Relaxed surfaces of Fe3Sn (Pm-3m)

Miller indices refer to the conventional cell with roughly a = 3.8 Å. A slab's termination, or an adsorbate's site, needn't be the most stable one. Unless it was free, the lattice is the bulk crystal's, which may come from another functional.

A (111) slab (15 Fe and 5 Sn atoms, net moment 40.6 μB), relaxed in r2SCAN:
20
Lattice="5.4098 0 0 2.7049 4.685 0 0 0 23.1142" pbc="T T F"
Sn 0 0 6.777
Fe 2.705 0.127 7.281
Fe 1.463 2.279 7.281
Fe 3.947 2.279 7.281
Fe 1.318 0.761 9.351
Fe 4.092 0.761 9.351
Sn 5.41 3.123 9.353
Fe 2.705 3.163 9.351
Sn 2.705 1.562 11.557
Fe 5.41 1.562 11.557
Fe 4.057 3.904 11.557
Fe 6.762 3.904 11.557
Sn 0 0 13.761
Fe 4.092 2.362 13.764
Fe 6.728 2.362 13.764
Fe 5.41 4.645 13.764
Fe 1.463 0.844 15.833
Fe 3.947 0.844 15.833
Fe 2.705 2.996 15.833
Sn 5.41 3.123 16.338

A (221) slab (48 Fe and 16 Sn atoms, net moment 129.6 μB), relaxed in r2SCAN:
64
Lattice="5.4098 0 0 0 16.2295 0 0 0 24.4808" pbc="T T F"
Fe 1.187 1.068 7.398
Fe 4.223 1.068 7.398
Sn 2.705 15.034 7.36
Sn 0 7.237 7.639
Fe 0 15.24 7.843
Fe 2.705 7.685 8.003
Sn 0 10.707 8.629
Fe 1.473 12.936 8.574
Fe 3.937 12.936 8.574
Sn 2.705 2.821 8.714
Fe 1.196 5.016 8.676
Fe 4.214 5.016 8.676
Fe 0 2.732 9.052
Fe 2.705 10.721 9.093
Fe 1.414 0.418 9.682
Fe 3.996 0.418 9.682
Fe 1.291 8.637 9.785
Fe 4.119 8.637 9.785
Fe 2.705 14.44 10.241
Sn 0 14.373 10.306
Fe 0 6.43 10.409
Sn 2.705 6.387 10.407
Fe 1.333 12.087 10.917
Fe 4.076 12.087 10.917
Fe 1.38 4.06 10.965
Fe 4.029 4.06 10.965
Fe 2.705 1.842 11.504
Sn 0 1.804 11.578
Fe 0 9.968 11.601
Sn 2.705 9.916 11.703
Fe 1.346 15.757 12.165
Fe 4.064 15.757 12.165
Fe 1.346 7.685 12.316
Fe 4.064 7.685 12.316
Sn 2.705 13.527 12.777
Sn 0 5.409 12.903
Fe 0 13.475 12.88
Fe 2.705 5.371 12.977
Fe 1.38 3.154 13.516
Fe 4.029 3.154 13.516
Fe 1.333 11.356 13.564
Fe 4.076 11.356 13.564
Fe 0 0.783 14.072
Sn 2.705 0.826 14.074
Fe 2.705 9.002 14.24
Sn 0 9.07 14.174
Fe 1.291 14.805 14.696
Fe 4.119 14.805 14.696
Fe 1.414 6.795 14.799
Fe 3.996 6.795 14.799
Fe 0 4.481 15.429
Fe 2.705 12.721 15.388
Fe 1.196 2.197 15.804
Fe 4.214 2.197 15.804
Sn 2.705 4.392 15.767
Fe 1.473 10.507 15.906
Fe 3.937 10.507 15.906
Sn 0 12.736 15.852
Fe 2.705 15.758 16.478
Fe 0 8.203 16.638
Sn 0 16.205 16.841
Fe 1.187 6.145 17.082
Fe 4.223 6.145 17.082
Sn 2.705 8.409 17.121

A (211) slab (42 Fe and 14 Sn atoms, net moment 113.3 μB), relaxed in r2SCAN:
56
Lattice="5.4098 0 0 0 13.2513 0 0 0 25.2118" pbc="T T F"
Fe 1.254 13.19 7.465
Fe 4.155 13.19 7.465
Sn 0 2.342 7.55
Sn 0 9.056 7.661
Fe 2.705 2.194 8.074
Fe 2.705 9.1 8.166
Fe 1.478 4.239 8.78
Fe 3.932 4.239 8.78
Fe 1.366 11.083 8.823
Fe 4.043 11.083 8.823
Sn 2.705 6.595 9.138
Fe 0 6.837 9.465
Fe 0 0.057 9.595
Sn 2.705 0.001 9.653
Fe 1.35 8.854 10.237
Fe 4.06 8.854 10.237
Fe 1.317 2.21 10.256
Fe 4.092 2.21 10.256
Fe 2.705 4.449 11.04
Sn 0 4.476 10.954
Sn 0 11.046 11.134
Fe 2.705 11.073 11.194
Fe 1.381 6.665 11.707
Fe 4.029 6.665 11.707
Fe 1.335 13.246 11.931
Fe 4.075 13.246 11.931
Fe 0 2.209 12.606
Sn 2.705 2.209 12.606
Fe 0 8.834 12.606
Sn 2.705 8.834 12.606
Fe 1.335 4.422 13.28
Fe 4.075 4.422 13.28
Fe 1.381 11.004 13.504
Fe 4.029 11.004 13.504
Fe 2.705 6.595 14.017
Sn 0 6.623 14.078
Fe 2.705 13.219 14.172
Sn 0 13.192 14.258
Fe 1.317 2.207 14.956
Fe 4.092 2.207 14.956
Fe 1.35 8.815 14.975
Fe 4.06 8.815 14.975
Fe 0 4.36 15.617
Sn 2.705 4.416 15.559
Fe 0 10.831 15.747
Sn 2.705 11.073 16.073
Fe 1.478 0.178 16.432
Fe 3.932 0.178 16.432
Fe 1.366 6.585 16.389
Fe 4.043 6.585 16.389
Fe 2.705 8.568 17.046
Fe 2.705 2.223 17.138
Sn 0 8.613 17.551
Sn 0 2.075 17.661
Fe 1.254 4.478 17.747
Fe 4.155 4.478 17.747

A (221) slab (24 Fe and 8 Sn atoms, net moment 64.6 μB), relaxed in r2SCAN with the first 12 atoms held:
32
Lattice="5.4098 0 0 2.7049 8.1147 0 0 0 23.8433" pbc="T T F"
Sn 2.705 6.311 10.328
Fe 5.41 6.311 10.328
Fe 1.352 4.057 10.965
Fe 4.057 4.057 10.965
Fe 2.705 1.803 11.603
Sn 5.41 1.803 11.603
Fe 4.057 7.664 12.24
Fe 6.762 7.664 12.24
Fe 2.705 5.41 12.878
Sn 5.41 5.41 12.878
Fe 1.352 3.156 13.516
Fe 4.057 3.156 13.516
Fe 1.175 1.134 7.425
Fe 4.234 1.134 7.425
Sn 5.41 7.012 7.384
Fe 2.705 7.194 7.863
Fe 4.184 4.933 8.579
Fe 6.636 4.933 8.579
Sn 2.705 2.767 8.853
Fe 5.41 2.719 9.082
Fe 1.415 0.422 9.723
Fe 3.995 0.422 9.723
Fe 5.41 0.811 14.116
Sn 2.705 0.857 14.163
Fe 3.992 6.708 14.784
Fe 6.827 6.708 14.784
Fe 5.41 4.513 15.398
Fe 1.196 2.306 15.836
Fe 4.213 2.306 15.836
Sn 2.705 4.547 15.791
Fe 5.41 7.743 16.545
Sn 5.41 0.064 16.875

A (210) slab (36 Fe and 12 Sn atoms, net moment 98.4 μB), relaxed in r2SCAN:
48
Lattice="7.6506 0 0 0 8.5537 0 0 0 24.5444" pbc="T T F"
Sn 7.598 5.318 7.051
Fe 1.922 0.153 7.493
Fe 4.007 7.568 8.136
Fe 7.509 7.655 8.199
Fe 1.84 3.727 8.271
Fe 5.818 3.652 8.27
Sn 3.831 1.789 8.52
Sn 7.642 1.732 8.569
Fe 1.935 6.199 8.815
Fe 5.749 5.979 9.021
Fe 5.698 0.09 9.745
Fe 3.812 4.372 9.66
Fe 0.008 4.321 9.757
Fe 1.927 0.12 9.907
Fe 1.913 2.606 10.508
Fe 5.738 2.604 10.5
Sn 0.019 6.858 10.659
Sn 3.814 6.854 10.658
Fe 3.876 0.927 11.324
Fe 7.597 0.917 11.324
Fe 1.915 5.125 11.441
Fe 5.742 5.168 11.54
Sn 3.827 3.434 12.249
Fe 5.739 7.716 12.246
Sn 0.002 3.409 12.296
Fe 1.914 7.681 12.298
Fe 1.917 1.675 13.004
Fe 5.74 1.718 13.103
Fe 0.05 5.916 13.22
Fe 3.771 5.926 13.22
Sn 3.844 8.539 13.886
Sn 7.639 8.543 13.887
Fe 1.912 4.239 14.044
Fe 5.739 4.237 14.037
Fe 5.753 6.723 14.637
Fe 3.833 2.522 14.787
Fe 1.873 6.753 14.799
Fe 7.637 2.471 14.884
Fe 1.923 0.864 15.523
Fe 5.761 0.644 15.729
Sn 0.005 5.054 16.024
Sn 3.817 5.111 15.976
Fe 5.665 3.116 16.273
Fe 1.993 3.191 16.274
Fe 3.683 7.741 16.345
Fe 0.182 7.828 16.408
Fe 5.747 6.69 17.052
Sn 3.773 1.525 17.493

A (110) slab (24 Fe and 8 Sn atoms, net moment 65.1 μB), relaxed in r2SCAN:
32
Lattice="5.4098 0 0 0 7.6506 0 0 0 25.0996" pbc="T T F"
Fe 1.517 5.738 7.524
Fe 3.893 5.738 7.524
Sn 0 0.201 8.188
Sn 0 3.625 8.188
Fe 2.705 0.021 8.601
Fe 2.705 3.804 8.601
Fe 1.313 1.913 9.864
Fe 4.097 1.913 9.864
Fe 1.3 5.738 9.91
Fe 4.11 5.738 9.91
Fe 0 0.038 11.115
Fe 0 3.788 11.115
Sn 2.705 0.015 11.237
Sn 2.705 3.81 11.237
Fe 1.348 5.738 12.536
Fe 4.062 5.738 12.536
Fe 1.357 1.913 12.564
Fe 4.052 1.913 12.564
Sn 0 3.84 13.863
Sn 0 7.636 13.863
Fe 2.705 3.863 13.985
Fe 2.705 7.613 13.985
Fe 1.405 1.913 15.189
Fe 4.005 1.913 15.189
Fe 1.392 5.738 15.236
Fe 4.018 5.738 15.236
Fe 0 3.846 16.499
Fe 0 7.63 16.499
Sn 2.705 4.026 16.912
Sn 2.705 7.45 16.912
Fe 1.188 1.913 17.575
Fe 4.222 1.913 17.575

A (100) slab (9 Fe and 3 Sn atoms, net moment 24.8 μB), relaxed in r2SCAN with the first 4 atoms held:
12
Lattice="3.8253 0 0 0 3.8253 0 0 0 23.8433" pbc="T T F"
Sn 0 0 10.965
Fe 1.913 1.913 10.965
Fe 1.913 0 12.878
Fe 0 1.913 12.878
Sn 0 0 6.973
Fe 1.913 1.913 7.429
Fe 1.913 0 9.084
Fe 0 1.913 9.084
Fe 1.913 1.913 14.748
Sn 0 0 14.791
Fe 1.913 0 16.684
Fe 0 1.913 16.684

A (211) slab (21 Fe and 7 Sn atoms, net moment 56.7 μB), relaxed in r2SCAN with the first 12 atoms held:
28
Lattice="5.4098 0 0 0 6.6256 0 0 0 24.4309" pbc="T T F"
Fe 1.352 2.209 10.263
Fe 4.057 2.209 10.263
Sn 0 4.417 11.044
Fe 2.705 4.417 11.044
Fe 1.352 0 11.825
Fe 4.057 0 11.825
Fe 0 2.209 12.606
Sn 2.705 2.209 12.606
Fe 1.352 4.417 13.387
Fe 4.057 4.417 13.387
Sn 0 0 14.168
Fe 2.705 0 14.168
Fe 1.25 6.534 7.378
Fe 4.16 6.534 7.378
Sn 0 2.319 7.567
Fe 2.705 2.304 8.086
Fe 1.384 4.373 8.706
Fe 4.026 4.373 8.706
Fe 0 0.059 9.512
Sn 2.705 6.609 9.535
Fe 1.325 2.238 14.914
Fe 4.085 2.238 14.914
Fe 0 4.29 15.667
Sn 2.705 4.408 15.924
Fe 1.43 0.034 16.363
Fe 3.98 0.034 16.363
Fe 2.705 1.991 16.962
Sn 0 2.028 17.484

A (311) slab (27 Fe and 9 Sn atoms, net moment 73.6 μB), relaxed in r2SCAN:
36
Lattice="5.4098 0 0 2.7049 8.9712 0 0 0 23.507" pbc="T T F"
Sn 5.41 6.768 6.928
Fe 1.461 1.847 7.35
Fe 3.953 1.852 7.351
Fe 2.704 6.756 7.437
Sn 2.702 4.129 7.955
Fe 5.408 4.255 8.371
Fe 4.041 8.591 8.411
Fe 6.778 8.594 8.41
Fe 4.056 6.137 9.43
Fe 6.761 6.137 9.43
Fe 2.706 1.678 9.522
Sn 5.411 1.681 9.509
Fe 1.382 3.739 10.512
Fe 4.029 3.739 10.511
Sn 5.409 8.141 10.671
Fe 2.704 8.182 10.71
Fe 1.352 1.223 11.754
Fe 4.057 1.223 11.754
Sn 2.705 5.709 11.754
Fe 5.41 5.709 11.754
Fe 2.706 3.235 12.797
Sn 5.41 3.277 12.836
Fe 4.028 7.679 12.995
Fe 6.791 7.679 12.996
Sn 2.703 0.766 13.998
Fe 5.408 0.769 13.985
Fe 4.058 5.281 14.077
Fe 6.763 5.281 14.077
Fe 1.369 2.827 15.096
Fe 4.042 2.824 15.097
Fe 5.412 7.163 15.136
Sn 2.708 7.289 15.552
Fe 2.705 4.662 16.07
Fe 1.244 0.599 16.157
Fe 4.161 0.595 16.156
Sn 5.409 4.65 16.579
